Relaxed structures: CuNiSn4

In CuNiSn4, every Sn atom was replaced by Si or Ge. Each began in the structure of CuNiSn4, and the atoms and the lattice relaxed within its symmetry.

CuNiSn4 (R-3m), relaxed in AM05 (VASP):
{"group": "R-3m", "cell": {"a": 4.44, "c": 21.851}, "sites": [["Cu", "3a", 0, 0, 0], ["Ni", "3b", 0, 0, 0.5], ["Sn", "6c", 0, 0, 0.1269], ["Sn", "6c", 0, 0, 0.3774]]}

CuNiSn4 (R-3m), relaxed in optPBE-vdW (VASP):
{"group": "R-3m", "cell": {"a": 4.544, "c": 22.41}, "sites": [["Cu", "3a", 0, 0, 0], ["Ni", "3b", 0, 0, 0.5], ["Sn", "6c", 0, 0, 0.127], ["Sn", "6c", 0, 0, 0.3776]]}

CuNiSn4 (R-3m), relaxed in HISS (our DFT code):
{"group": "R-3m", "cell": {"a": 4.415, "c": 22.186}, "sites": [["Cu", "3a", 0, 0, 0], ["Ni", "3b", 0, 0, 0.5], ["Sn", "6c", 0, 0, 0.1267], ["Sn", "6c", 0, 0, 0.3788]]}

CuNiSn4 (R-3m), relaxed in LDA (CP2K):
{"group": "R-3m", "cell": {"a": 4.394, "c": 21.665}, "sites": [["Cu", "3a", 0, 0, 0], ["Ni", "3b", 0, 0, 0.5], ["Sn", "6c", 0, 0, 0.1269], ["Sn", "6c", 0, 0, 0.3775]]}

CuNiSi4 (R-3m), relaxed in r2SCAN (our DFT code):
{"group": "R-3m", "cell": {"a": 3.891, "c": 19.013}, "sites": [["Cu", "3a", 0, 0, 0], ["Ni", "3b", 0, 0, 0.5], ["Si", "6c", 0, 0, 0.1274], ["Si", "6c", 0, 0, 0.3771]]}

CuNiSi4 (R-3m), relaxed in PBEsol (our DFT code):
{"group": "R-3m", "cell": {"a": 3.888, "c": 19.015}, "sites": [["Cu", "3a", 0, 0, 0], ["Ni", "3b", 0, 0, 0.5], ["Si", "6c", 0, 0, 0.1273], ["Si", "6c", 0, 0, 0.3772]]}

CuNiSi4 (R-3m), relaxed in optPBE-vdW (VASP):
{"group": "R-3m", "cell": {"a": 3.945, "c": 19.504}, "sites": [["Cu", "3a", 0, 0, 0], ["Ni", "3b", 0, 0, 0.5], ["Si", "6c", 0, 0, 0.127], ["Si", "6c", 0, 0, 0.3782]]}

CuNiSi4 (R-3m), relaxed in HSE06 (our DFT code):
{"group": "R-3m", "cell": {"a": 3.886, "c": 19.167}, "sites": [["Cu", "3a", 0, 0, 0], ["Ni", "3b", 0, 0, 0.5], ["Si", "6c", 0, 0, 0.1272], ["Si", "6c", 0, 0, 0.3782]]}

CuNiSi4 (R-3m), relaxed in HISS (our DFT code):
{"group": "R-3m", "cell": {"a": 3.872, "c": 18.988}, "sites": [["Cu", "3a", 0, 0, 0], ["Ni", "3b", 0, 0, 0.5], ["Si", "6c", 0, 0, 0.1276], ["Si", "6c", 0, 0, 0.3777]]}

CuNiGe4 (R-3m), relaxed in PBEsol (our DFT code):
{"group": "R-3m", "cell": {"a": 4.054, "c": 20.134}, "sites": [["Cu", "3a", 0, 0, 0], ["Ge", "6c", 0, 0, 0.1266], ["Ge", "6c", 0, 0, 0.3783], ["Ni", "3b", 0, 0, 0.5]]}

CuNiGe4 (R-3m), relaxed in AM05 (VASP):
{"group": "R-3m", "cell": {"a": 4.059, "c": 20.128}, "sites": [["Cu", "3a", 0, 0, 0], ["Ge", "6c", 0, 0, 0.1268], ["Ge", "6c", 0, 0, 0.3782], ["Ni", "3b", 0, 0, 0.5]]}

CuNiGe4 (R-3m), relaxed in optPBE-vdW (VASP):
{"group": "R-3m", "cell": {"a": 4.148, "c": 20.569}, "sites": [["Cu", "3a", 0, 0, 0], ["Ge", "6c", 0, 0, 0.1269], ["Ge", "6c", 0, 0, 0.3785], ["Ni", "3b", 0, 0, 0.5]]}

CuNiGe4 (R-3m), relaxed in HSE06 (our DFT code):
{"group": "R-3m", "cell": {"a": 4.034, "c": 20.622}, "sites": [["Cu", "3a", 0, 0, 0], ["Ge", "6c", 0, 0, 0.1255], ["Ge", "6c", 0, 0, 0.3807], ["Ni", "3b", 0, 0, 0.5]]}

CuNiGe4 (R-3m), relaxed in HISS (our DFT code) (doubtful: it relaxed to a cell whose proportions differ from the given one's by over 8%):
{"group": "R-3m", "cell": {"a": 3.917, "c": 21.747}, "sites": [["Cu", "3a", 0, 0, 0], ["Ge", "6c", 0, 0, 0.1203], ["Ge", "6c", 0, 0, 0.3887], ["Ni", "3b", 0, 0, 0.5]]}

CuNiGe4 (R-3m), relaxed in LDA (CP2K):
{"group": "R-3m", "cell": {"a": 4.02, "c": 19.941}, "sites": [["Cu", "3a", 0, 0, 0], ["Ge", "6c", 0, 0, 0.1269], ["Ge", "6c", 0, 0, 0.3784], ["Ni", "3b", 0, 0, 0.5]]}
